Relaxed structures from a DFT study of Hf on Co's site at the basal ⟨a⟩ edge dislocation in Co (P63/mmc)

They can include metastable forms and reference structures, such as a clean host or a free molecule. Learned potentials proposed many of the starting structures, and made any amorphous part.

The defect in the dipole's cell (Co743Hf, net moment 1230.6 μB), relaxed in RPBE with the first 504 atoms held:
744
Lattice="39.1538 0 0 0.0682 24.4975 2.1788 0 0 8.7151" pbc="T T T"
Co 9.427 5.296 0.511
Co 12.111 5.293 0.528
Co 4.012 5.225 0.642
Co 6.728 5.303 0.561
Co 14.832 5.261 0.603
Co 19.924 0.987 0.742
Co 1.569 1.085 0.725
Co 17.309 1.12 0.718
Co 4.181 1.202 0.7
Co 14.694 1.227 0.691
Co 6.795 1.272 0.68
Co 9.428 1.291 0.673
Co 12.07 1.279 0.676
Co 25.227 4.828 0.71
Co 27.77 4.785 0.712
Co 30.311 4.782 0.713
Co 32.853 4.818 0.712
Co 22.678 4.904 0.705
Co 35.397 4.888 0.71
Co 20.113 5.01 0.694
Co 37.952 4.985 0.704
Co 1.378 5.101 0.686
Co 17.511 5.135 0.667
Co 27.724 0.73 0.791
Co 25.126 0.775 0.777
Co 22.529 0.862 0.76
Co 5.88 9.446 0.857
Co 10.704 9.447 0.927
Co 8.297 9.457 0.914
Co 13.114 9.45 0.887
Co 8.098 3.301 1.234
Co 10.758 3.294 1.22
Co 2.815 3.167 1.345
Co 16.056 3.208 1.316
Co 5.452 3.277 1.287
Co 13.414 3.287 1.257
Co 29.032 2.748 1.447
Co 23.881 2.838 1.432
Co 26.457 2.773 1.443
Co 31.605 2.765 1.446
Co 34.178 2.823 1.438
Co 21.295 2.939 1.408
Co 36.756 2.914 1.421
Co 0.197 3.033 1.391
Co 18.688 3.068 1.37
Co 26.546 6.84 1.409
Co 29.05 6.818 1.407
Co 31.555 6.834 1.409
Co 24.046 6.899 1.417
Co 34.058 6.886 1.416
Co 21.556 6.989 1.432
Co 36.555 6.968 1.428
Co 39.034 7.077 1.449
Co 24.162 10.996 1.392
Co 21.711 11.099 1.433
Co 21.816 15.221 1.413
Co 19.091 7.109 1.463
Co 2.326 7.209 1.496
Co 16.668 7.256 1.538
Co 19.27 11.233 1.478
Co 16.831 11.371 1.524
Co 19.377 15.364 1.459
Co 16.923 15.485 1.489
Co 7.018 15.61 1.521
Co 9.498 15.634 1.53
Co 11.977 15.621 1.527
Co 14.454 15.571 1.511
Co 4.726 7.351 1.606
Co 4.603 11.448 1.552
Co 7.053 11.51 1.598
Co 9.497 11.519 1.625
Co 11.937 11.513 1.614
Co 14.385 11.471 1.573
Co 7.105 7.394 1.748
Co 14.284 7.38 1.679
Co 9.499 7.357 1.81
Co 11.901 7.366 1.789
Co 8.084 5.301 2.708
Co 10.768 5.293 2.689
Co 13.466 5.29 2.739
Co 2.685 5.163 2.847
Co 16.184 5.202 2.819
Co 5.364 5.279 2.782
Co 24.104 8.946 2.848
Co 26.58 8.887 2.831
Co 24.179 13.047 2.793
Co 21.736 13.16 2.842
Co 21.909 17.282 2.842
Co 23.828 0.813 2.948
Co 21.228 0.921 2.93
Co 0.264 1.021 2.915
Co 2.875 1.147 2.892
Co 18.617 1.054 2.909
Co 5.487 1.244 2.867
Co 16.001 1.18 2.883
Co 8.109 1.286 2.854
Co 10.75 1.288 2.852
Co 13.384 1.26 2.861
Co 26.499 4.802 2.89
Co 29.041 4.779 2.891
Co 31.582 4.795 2.891
Co 34.124 4.849 2.89
Co 23.953 4.862 2.887
Co 36.673 4.933 2.886
Co 0.084 5.042 2.875
Co 21.398 4.954 2.88
Co 18.818 5.07 2.862
Co 21.639 9.041 2.872
Co 19.189 9.169 2.905
Co 2.234 9.27 2.934
Co 19.297 13.301 2.887
Co 16.854 13.429 2.932
Co 19.474 17.422 2.902
Co 17 17.535 2.927
Co 14.507 17.618 2.94
Co 6.996 17.656 2.944
Co 9.501 17.681 2.947
Co 12.005 17.668 2.946
Co 17.234 21.588 2.938
Co 4.356 21.657 2.92
Co 6.929 21.723 2.91
Co 12.077 21.736 2.91
Co 14.652 21.68 2.919
Co 9.502 21.751 2.907
Co 26.424 0.747 2.964
Co 16.754 9.315 2.956
Co 4.665 9.403 2.997
Co 14.325 9.43 3.032
Co 4.591 13.5 2.958
Co 14.402 13.522 2.971
Co 7.047 13.562 2.987
Co 9.499 13.581 2.998
Co 11.949 13.57 2.994
Co 22.46 21.324 3.022
Co 19.834 21.465 2.972
Co 9.501 9.449 3.107
Co 7.091 9.462 3.068
Co 11.908 9.45 3.091
Co 6.774 3.299 3.437
Co 9.428 3.297 3.399
Co 12.088 3.293 3.412
Co 1.503 3.099 3.549
Co 17.375 3.14 3.523
Co 4.133 3.23 3.496
Co 14.736 3.26 3.465
Co 25.169 2.801 3.617
Co 27.744 2.755 3.625
Co 30.319 2.752 3.626
Co 32.892 2.789 3.622
Co 22.59 2.884 3.6
Co 35.466 2.864 3.609
Co 19.995 3.001 3.57
Co 38.051 2.971 3.586
Co 27.798 6.824 3.586
Co 30.302 6.821 3.586
Co 22.799 6.94 3.602
Co 25.295 6.865 3.591
Co 32.807 6.855 3.591
Co 35.308 6.923 3.6
Co 20.319 7.046 3.622
Co 37.798 7.02 3.615
Co 1.109 7.141 3.646
Co 22.936 11.042 3.591
Co 25.389 10.961 3.555
Co 20.49 11.164 3.634
Co 23.031 15.149 3.56
Co 20.598 15.294 3.617
Co 15.861 19.616 3.647
Co 5.689 19.667 3.643
Co 8.231 19.712 3.642
Co 10.772 19.718 3.642
Co 13.314 19.685 3.644
Co 21.213 23.411 3.63
Co 18.601 23.545 3.607
Co 3.012 23.633 3.595
Co 5.606 23.722 3.579
Co 13.402 23.739 3.573
Co 15.998 23.662 3.589
Co 8.2 23.768 3.565
Co 10.802 23.773 3.561
Co 17.873 7.18 3.671
Co 3.531 7.281 3.721
Co 18.051 11.304 3.68
Co 3.38 11.396 3.708
Co 15.61 11.429 3.727
Co 18.152 15.428 3.654
Co 15.69 15.533 3.68
Co 5.779 15.585 3.692
Co 8.258 15.627 3.706
Co 10.738 15.632 3.709
Co 13.216 15.601 3.699
Co 23.664 19.266 3.73
Co 21.01 19.397 3.677
Co 18.421 19.517 3.656
Co 23.829 23.294 3.657
Co 15.473 7.331 3.782
Co 5.828 11.487 3.755
Co 8.277 11.519 3.794
Co 10.717 11.517 3.803
Co 13.16 11.499 3.775
Co 5.916 7.396 3.861
Co 13.095 7.382 3.925
Co 8.299 7.373 3.97
Co 10.701 7.354 3.988
Co 6.728 5.302 4.919
Co 9.427 5.296 4.868
Co 12.111 5.294 4.886
Co 14.694 1.227 5.049
Co 6.795 1.272 5.037
Co 9.428 1.291 5.031
Co 12.07 1.279 5.034
Co 1.378 5.101 5.043
Co 17.511 5.135 5.024
Co 4.011 5.226 4.999
Co 14.831 5.261 4.96
Co 25.342 8.911 5.017
Co 27.82 8.871 5.004
Co 22.87 8.989 5.038
Co 22.956 13.097 4.997
Co 20.517 13.23 5.044
Co 23.109 17.205 4.966
Co 27.724 0.73 5.149
Co 25.126 0.775 5.135
Co 22.529 0.862 5.118
Co 19.924 0.987 5.099
Co 1.569 1.085 5.083
Co 17.309 1.12 5.075
Co 4.181 1.202 5.058
Co 25.227 4.828 5.067
Co 27.77 4.785 5.07
Co 30.311 4.782 5.07
Co 32.853 4.818 5.07
Co 22.678 4.904 5.063
Co 35.397 4.888 5.068
Co 20.113 5.01 5.052
Co 37.952 4.985 5.061
Co 20.412 9.102 5.065
Co 1.014 9.201 5.09
Co 17.97 9.241 5.106
Co 3.45 9.34 5.14
Co 18.077 13.368 5.088
Co 15.628 13.481 5.131
Co 20.697 17.355 5.057
Co 18.241 17.482 5.096
Co 5.744 17.63 5.119
Co 13.257 17.647 5.123
Co 15.755 17.58 5.113
Co 8.248 17.673 5.125
Co 10.753 17.679 5.126
Co 18.531 21.53 5.132
Co 15.941 21.639 5.106
Co 5.642 21.695 5.093
Co 8.215 21.742 5.087
Co 10.789 21.749 5.087
Co 13.364 21.713 5.092
Co 5.88 9.446 5.214
Co 15.539 9.382 5.171
Co 13.114 9.45 5.245
Co 5.819 13.536 5.153
Co 8.274 13.576 5.174
Co 10.724 13.579 5.176
Co 13.175 13.552 5.164
Co 23.78 21.263 5.231
Co 21.144 21.395 5.174
Co 10.704 9.447 5.285
Co 8.297 9.457 5.272
Co 5.452 3.278 5.645
Co 8.099 3.301 5.591
Co 10.759 3.294 5.577
Co 13.414 3.287 5.615
Co 0.197 3.033 5.748
Co 18.688 3.068 5.727
Co 2.815 3.167 5.703
Co 16.056 3.208 5.674
Co 24.162 10.996 5.749
Co 6.902 23.75 5.75
Co 9.5 23.775 5.739
Co 12.103 23.761 5.744
Co 29.031 2.748 5.805
Co 23.881 2.838 5.789
Co 26.457 2.773 5.801
Co 31.605 2.765 5.803
Co 34.178 2.823 5.795
Co 21.295 2.939 5.766
Co 36.756 2.914 5.778
Co 26.546 6.84 5.767
Co 29.05 6.818 5.765
Co 31.555 6.834 5.767
Co 24.046 6.899 5.774
Co 34.058 6.886 5.774
Co 21.556 6.989 5.789
Co 36.555 6.968 5.786
Co 19.091 7.109 5.82
Co 39.034 7.077 5.806
Co 21.711 11.099 5.791
Co 19.27 11.233 5.835
Co 21.816 15.221 5.771
Co 19.377 15.364 5.816
Co 16.923 15.485 5.847
Co 19.71 19.459 5.843
Co 17.138 19.57 5.829
Co 6.96 19.694 5.821
Co 9.501 19.72 5.82
Co 12.043 19.706 5.822
Co 14.587 19.655 5.824
Co 22.522 23.348 5.822
Co 25.137 23.254 5.847
Co 19.906 23.478 5.797
Co 17.298 23.608 5.777
Co 4.309 23.683 5.766
Co 14.7 23.706 5.76
Co 2.326 7.209 5.854
Co 16.668 7.256 5.895
Co 4.603 11.448 5.91
Co 16.831 11.371 5.882
Co 14.385 11.471 5.93
Co 7.018 15.61 5.879
Co 9.498 15.634 5.888
Co 11.977 15.621 5.884
Co 14.454 15.571 5.869
Co 22.325 19.331 5.877
Co 4.726 7.352 5.964
Co 14.284 7.38 6.036
Co 7.053 11.51 5.956
Co 9.497 11.519 5.982
Co 11.937 11.513 5.972
Co 7.105 7.393 6.106
Co 11.901 7.366 6.147
Co 9.498 7.357 6.167
Co 10.768 5.293 7.047
Co 5.364 5.28 7.14
Co 8.084 5.301 7.065
Co 13.467 5.29 7.097
Co 2.875 1.147 7.249
Co 5.487 1.244 7.225
Co 16.001 1.18 7.24
Co 8.109 1.286 7.211
Co 10.75 1.288 7.21
Co 13.385 1.26 7.218
Co 26.499 4.802 7.247
Co 29.041 4.779 7.249
Co 31.582 4.795 7.249
Co 34.124 4.849 7.248
Co 23.953 4.862 7.244
Co 36.673 4.933 7.244
Co 0.084 5.042 7.233
Co 21.398 4.954 7.237
Co 18.818 5.07 7.22
Co 2.685 5.163 7.205
Co 16.184 5.202 7.176
Co 24.104 8.946 7.205
Co 26.58 8.887 7.188
Co 21.639 9.041 7.229
Co 24.179 13.047 7.151
Co 21.736 13.16 7.199
Co 19.297 13.3 7.245
Co 21.909 17.282 7.2
Co 26.424 0.747 7.322
Co 23.828 0.813 7.305
Co 21.228 0.921 7.288
Co 0.264 1.021 7.273
Co 18.617 1.054 7.266
Co 19.189 9.169 7.262
Co 2.234 9.27 7.291
Co 16.754 9.314 7.314
Co 16.854 13.429 7.289
Co 4.591 13.5 7.315
Co 14.402 13.522 7.328
Co 7.047 13.562 7.345
Co 19.474 17.422 7.259
Co 17.001 17.535 7.285
Co 14.507 17.618 7.297
Co 6.996 17.656 7.302
Co 9.501 17.681 7.305
Co 12.005 17.668 7.304
Co 19.834 21.465 7.33
Co 17.234 21.588 7.296
Co 4.356 21.658 7.278
Co 6.929 21.723 7.268
Co 12.077 21.736 7.267
Co 14.652 21.68 7.276
Co 9.502 21.751 7.265
Co 4.665 9.403 7.354
Co 14.325 9.43 7.389
Co 7.091 9.461 7.426
Co 11.908 9.45 7.449
Co 9.499 13.581 7.356
Co 11.949 13.57 7.351
Co 22.461 21.324 7.38
Co 9.501 9.449 7.464
Co 6.773 3.299 7.794
Co 9.428 3.296 7.756
Co 12.088 3.293 7.769
Co 14.736 3.26 7.823
Co 19.995 3.001 7.927
Co 38.051 2.971 7.944
Co 1.503 3.099 7.906
Co 17.375 3.14 7.881
Co 4.133 3.23 7.853
Co 27.798 6.824 7.944
Co 30.302 6.821 7.944
Co 25.295 6.865 7.948
Co 32.807 6.855 7.948
Co 22.936 11.042 7.948
Co 25.389 10.961 7.912
Co 23.031 15.149 7.917
Co 5.605 23.722 7.937
Co 13.402 23.739 7.93
Co 15.998 23.662 7.947
Co 8.2 23.768 7.922
Co 10.802 23.773 7.919
Co 25.169 2.801 7.975
Co 27.744 2.755 7.982
Co 30.319 2.752 7.983
Co 32.892 2.789 7.979
Co 22.59 2.884 7.958
Co 35.466 2.864 7.967
Co 22.799 6.94 7.959
Co 35.308 6.923 7.958
Co 20.319 7.046 7.98
Co 37.798 7.02 7.973
Co 1.109 7.141 8.003
Co 17.873 7.18 8.028
Co 20.49 11.164 7.992
Co 18.051 11.304 8.037
Co 20.598 15.294 7.975
Co 18.152 15.428 8.011
Co 15.69 15.532 8.037
Co 5.779 15.585 8.049
Co 21.01 19.397 8.035
Co 18.421 19.517 8.013
Co 15.861 19.616 8.005
Co 5.689 19.667 8
Co 8.231 19.712 7.999
Co 10.772 19.718 8
Co 13.314 19.685 8.001
Co 23.829 23.294 8.014
Co 21.214 23.411 7.987
Co 18.601 23.545 7.965
Co 3.012 23.633 7.953
Co 3.531 7.281 8.078
Co 15.473 7.33 8.139
Co 3.38 11.396 8.066
Co 15.61 11.429 8.085
Co 5.828 11.487 8.112
Co 13.16 11.5 8.132
Co 8.258 15.627 8.063
Co 10.738 15.632 8.067
Co 13.216 15.601 8.056
Co 23.664 19.265 8.088
Co 5.916 7.397 8.218
Co 8.276 11.519 8.152
Co 10.717 11.517 8.16
Co 8.298 7.372 8.327
Co 10.701 7.354 8.346
Co 13.095 7.382 8.282
Co 23.109 17.205 9.323
Co 25.342 8.911 9.374
Co 27.82 8.871 9.362
Co 22.87 8.989 9.395
Co 20.412 9.102 9.423
Co 1.014 9.201 9.448
Co 22.956 13.097 9.354
Co 20.517 13.23 9.401
Co 18.077 13.368 9.446
Co 20.697 17.355 9.415
Co 5.642 21.695 9.45
Co 8.215 21.742 9.444
Co 10.789 21.749 9.444
Co 13.364 21.713 9.449
Co 17.97 9.241 9.464
Co 3.45 9.34 9.498
Co 15.539 9.382 9.529
Co 5.819 13.536 9.511
Co 15.628 13.481 9.489
Co 8.274 13.576 9.531
Co 10.724 13.579 9.534
Co 13.175 13.551 9.521
Co 18.241 17.482 9.453
Co 5.744 17.63 9.477
Co 13.257 17.647 9.48
Co 15.755 17.58 9.471
Co 8.248 17.673 9.482
Co 10.753 17.679 9.484
Co 21.144 21.395 9.532
Co 18.531 21.53 9.49
Co 15.941 21.639 9.463
Co 23.78 21.263 9.588
Co 17.298 23.608 10.134
Co 4.309 23.683 10.124
Co 6.902 23.75 10.108
Co 14.7 23.706 10.117
Co 9.5 23.776 10.097
Co 12.103 23.761 10.102
Co 22.325 19.33 10.234
Co 19.71 19.459 10.2
Co 17.138 19.57 10.187
Co 6.96 19.694 10.178
Co 9.501 19.72 10.178
Co 12.043 19.706 10.179
Co 14.587 19.655 10.181
Co 22.522 23.348 10.18
Co 25.137 23.254 10.204
Co 19.906 23.478 10.154
Co 38.119 0.96 0.746
Co 30.323 0.734 0.794
Co 32.921 0.766 0.78
Co 35.518 0.847 0.764
Co 24.246 15.087 1.342
Co 26.616 10.936 1.364
Co 29.066 10.919 1.355
Co 31.516 10.918 1.359
Co 33.972 10.97 1.38
Co 36.428 11.058 1.422
Co 36.319 15.202 1.412
Co 38.779 15.322 1.449
Co 38.873 11.195 1.463
Co 2.16 11.331 1.507
Co 2.078 15.452 1.482
Co 4.544 15.548 1.504
Co 29.016 17.147 2.539
Co 26.649 17.124 2.583
Co 31.348 17.116 2.574
Co 26.626 12.989 2.748
Co 29.064 12.976 2.728
Co 31.503 12.969 2.736
Co 24.286 17.136 2.714
Hf 33.866 17.194 2.675
Co 29.058 8.863 2.823
Co 31.537 8.877 2.829
Co 34.017 8.927 2.844
Co 33.967 13.021 2.78
Co 36.424 13.109 2.823
Co 36.377 17.245 2.833
Co 36.818 0.901 2.936
Co 36.49 9.013 2.866
Co 38.947 9.131 2.892
Co 38.86 13.255 2.873
Co 2.145 13.393 2.916
Co 38.741 17.387 2.893
Co 2.027 17.506 2.921
Co 4.502 17.597 2.935
Co 1.777 21.559 2.943
Co 29.022 0.726 2.972
Co 31.623 0.746 2.966
Co 34.219 0.8 2.953
Co 35.728 21.338 3.011
Co 38.337 21.439 2.976
Co 25.098 21.222 3.079
Co 27.747 21.205 3.123
Co 30.41 21.202 3.126
Co 33.053 21.244 3.093
Co 27.864 15.046 3.436
Co 30.27 15.038 3.429
Co 27.84 10.921 3.537
Co 30.289 10.915 3.535
Co 32.743 10.944 3.547
Co 32.673 14.966 3.494
Co 25.455 15.051 3.484
Co 35.202 11.011 3.58
Co 37.655 11.123 3.623
Co 35.162 15.047 3.569
Co 37.581 15.245 3.608
Co 0.863 15.389 3.648
Co 3.147 19.592 3.649
Co 36.964 23.397 3.64
Co 0.414 23.514 3.616
Co 0.942 11.261 3.665
Co 3.314 15.504 3.673
Co 37.159 19.383 3.686
Co 0.593 19.491 3.66
Co 26.445 23.228 3.675
Co 29.08 23.21 3.682
Co 31.713 23.232 3.677
Co 34.347 23.29 3.659
Co 26.387 19.205 3.81
Co 29.077 19.204 3.837
Co 31.792 19.179 3.798
Co 34.542 19.397 3.785
Co 27.856 17.138 4.734
Co 30.252 17.129 4.731
Co 25.479 17.111 4.817
Co 25.403 13.01 4.948
Co 27.848 12.98 4.913
Co 30.287 12.972 4.908
Co 32.736 12.979 4.949
Co 32.617 17.068 4.895
Co 30.297 8.865 5.003
Co 32.777 8.897 5.014
Co 35.255 8.965 5.033
Co 35.191 13.049 4.994
Co 37.635 13.186 5.029
Co 35.098 17.2 4.994
Co 37.502 17.321 5.037
Co 30.322 0.73 5.147
Co 32.923 0.769 5.138
Co 35.517 0.844 5.124
Co 38.117 0.957 5.105
Co 37.721 9.067 5.057
Co 0.921 13.327 5.076
Co 3.367 13.45 5.117
Co 0.787 17.45 5.092
Co 3.257 17.555 5.109
Co 0.478 21.5 5.138
Co 3.067 21.613 5.11
Co 37.02 21.375 5.178
Co 26.419 21.208 5.283
Co 29.074 21.204 5.303
Co 31.736 21.197 5.285
Co 34.38 21.289 5.267
Co 26.663 15.044 5.634
Co 29.069 15.046 5.606
Co 31.472 15.018 5.636
Co 26.614 10.936 5.723
Co 29.063 10.916 5.715
Co 31.513 10.922 5.718
Co 33.973 10.964 5.739
Co 24.244 15.087 5.7
Co 33.914 15.07 5.66
Co 36.353 15.185 5.747
Co 36.431 11.059 5.779
Co 38.876 11.194 5.824
Co 38.787 15.324 5.809
Co 2.082 15.451 5.841
Co 38.451 19.431 5.849
Co 1.87 19.543 5.833
Co 4.419 19.634 5.824
Co 33.022 23.253 5.846
Co 35.657 23.337 5.829
Co 38.266 23.449 5.807
Co 1.714 23.575 5.784
Co 2.162 11.331 5.865
Co 4.545 15.548 5.862
Co 25.022 19.218 5.949
Co 33.143 19.204 5.94
Co 35.841 19.323 5.901
Co 27.761 23.215 5.858
Co 30.401 23.213 5.854
Co 27.732 19.207 6.009
Co 30.412 19.201 5.999
Co 26.668 17.124 6.938
Co 29.062 17.143 6.9
Co 31.456 17.118 6.953
Co 33.871 17.103 7.036
Co 26.628 12.989 7.106
Co 29.069 12.979 7.086
Co 31.509 12.973 7.103
Co 33.961 13.019 7.141
Co 24.295 17.136 7.07
Co 36.292 17.242 7.142
Co 29.058 8.865 7.181
Co 31.536 8.876 7.187
Co 34.017 8.924 7.202
Co 36.49 9.013 7.223
Co 36.417 13.116 7.182
Co 38.854 13.261 7.233
Co 38.708 17.387 7.246
Co 29.02 0.731 7.329
Co 31.621 0.744 7.323
Co 34.219 0.801 7.308
Co 36.818 0.901 7.291
Co 38.947 9.132 7.251
Co 2.142 13.394 7.274
Co 2.016 17.506 7.279
Co 4.5 17.596 7.293
Co 38.326 21.43 7.337
Co 1.774 21.558 7.301
Co 25.097 21.223 7.436
Co 33.049 21.215 7.448
Co 35.703 21.304 7.395
Co 27.742 21.209 7.478
Co 30.388 21.215 7.467
Co 27.871 15.049 7.792
Co 30.279 15.043 7.798
Co 32.694 15.044 7.814
Co 25.458 15.053 7.842
Co 27.84 10.923 7.895
Co 30.289 10.919 7.895
Co 32.745 10.94 7.901
Co 35.2 11.011 7.933
Co 35.129 15.098 7.87
Co 37.653 11.127 7.982
Co 0.941 11.263 8.022
Co 37.558 15.253 7.967
Co 0.852 15.392 8.004
Co 3.31 15.505 8.031
Co 0.584 19.485 8.018
Co 3.145 19.591 8.006
Co 26.444 23.23 8.033
Co 29.078 23.215 8.04
Co 31.716 23.232 8.027
Co 34.337 23.281 8.012
Co 36.957 23.384 7.995
Co 0.412 23.51 7.973
Co 31.71 19.226 8.146
Co 34.458 19.245 8.093
Co 37.138 19.362 8.05
Co 26.379 19.206 8.163
Co 29.055 19.211 8.193
Co 27.858 17.141 9.082
Co 30.259 17.145 9.086
Co 32.648 17.15 9.079
Co 25.481 17.11 9.173
Co 35.12 17.162 9.187
Co 25.404 13.011 9.305
Co 27.85 12.984 9.269
Co 30.29 12.986 9.272
Co 32.727 12.979 9.292
Co 35.202 13.047 9.333
Co 30.297 8.864 9.361
Co 32.778 8.896 9.371
Co 35.254 8.966 9.39
Co 37.721 9.067 9.414
Co 37.633 13.198 9.389
Co 0.921 13.329 9.431
Co 37.499 17.317 9.394
Co 0.784 17.449 9.443
Co 3.366 13.451 9.474
Co 3.256 17.554 9.465
Co 37.022 21.361 9.538
Co 0.477 21.496 9.495
Co 3.067 21.612 9.466
Co 26.417 21.208 9.64
Co 31.691 21.255 9.629
Co 34.397 21.271 9.588
Co 29.065 21.213 9.663
Co 26.672 15.045 9.99
Co 33.913 14.985 9.986
Co 29.085 15.051 9.964
Co 31.52 15.074 9.986
Co 1.713 23.574 10.141
Co 33.032 19.361 10.242
Co 38.444 19.426 10.208
Co 1.868 19.541 10.189
Co 4.418 19.633 10.181
Co 27.757 23.218 10.217
Co 30.388 23.23 10.224
Co 33.033 23.253 10.203
Co 35.653 23.343 10.179
Co 38.261 23.447 10.161
Co 25.023 19.216 10.309
Co 35.801 19.288 10.251
Co 27.72 19.209 10.367
Co 30.396 19.22 10.363
